Relaxed crystal structures

Cs2Pt3S4 (Fmmm), relaxed in r2SCAN:
{"group": "Fmmm", "cell": {"a": 6.46, "b": 10.984, "c": 13.909}, "sites": [["Cs", "8i", 0, 0, 0.3451], ["Pt", "4a", 0, 0, 0], ["Pt", "8e", 0.25, 0.25, 0], ["S", "16m", 0, 0.1679, 0.1057]]}

CsSeF7 (R3), relaxed in r2SCAN:
{"group": "R3", "cell": {"a": 4.879, "c": 23.703}, "sites": [["Se", "3a", 0, 0, 0], ["Cs", "3a", 0, 0, 0.5007], ["F", "3a", 0, 0, 0.837], ["F", "9b", 0.2823, -0.0059, 0.9587], ["F", "9b", 0.719, 1.0062, 0.0419]]}

CsWIF6 (R3m), relaxed in r2SCAN:
{"group": "R3m", "cell": {"a": 6.827, "c": 17.627}, "sites": [["Cs", "3a", 0, 0, 0], ["W", "3a", 0, 0, 0.4967], ["I", "3a", 0, 0, 0.3305], ["F", "9b", 0.122, 0.878, 0.5658], ["F", "9b", 0.1813, 0.8187, 0.1329]]}

CsTeF7 (R3), relaxed in r2SCAN:
{"group": "R3", "cell": {"a": 7.621, "c": 9.115}, "sites": [["Te", "3a", 0, 0, 0], ["Cs", "3a", 0, 0, 0.5453], ["F", "3a", 0, 0, 0.2108], ["F", "9b", 0.2176, 0.2574, 0.054], ["F", "9b", 0.203, 0.0316, 0.8634]]}

CsTeClF6 (R3m), relaxed in r2SCAN:
{"group": "R3m", "cell": {"a": 5.73, "c": 23.076}, "sites": [["Cs", "3a", 0, 0, 0], ["Te", "3a", 0, 0, 0.4983], ["Cl", "3a", 0, 0, 0.6841], ["F", "9b", 0.1519, 0.8481, 0.544], ["F", "9b", 0.1815, 0.8185, 0.1195]]}

Cs2Xe6S (Fm-3m), relaxed in r2SCAN:
{"group": "Fm-3m", "cell": {"a": 13.137}, "sites": [["S", "4a", 0, 0, 0], ["Cs", "8c", 0.25, 0.25, 0.25], ["Xe", "24e", 0.2759, 0, 0]]}

CsBiKrF6 (F-43m), relaxed in r2SCAN:
{"group": "F-43m", "cell": {"a": 10}, "sites": [["Bi", "4a", 0, 0, 0], ["Cs", "4b", 0.5, 0.5, 0.5], ["Kr", "4c", 0.25, 0.25, 0.25], ["F", "24f", 0.2005, 0, 0]]}

CsSbXeCl6 (F-43m), relaxed in r2SCAN:
{"group": "F-43m", "cell": {"a": 11.781}, "sites": [["Sb", "4a", 0, 0, 0], ["Cs", "4b", 0.5, 0.5, 0.5], ["Xe", "4c", 0.25, 0.25, 0.25], ["Cl", "24f", 0.2028, 0, 0]]}
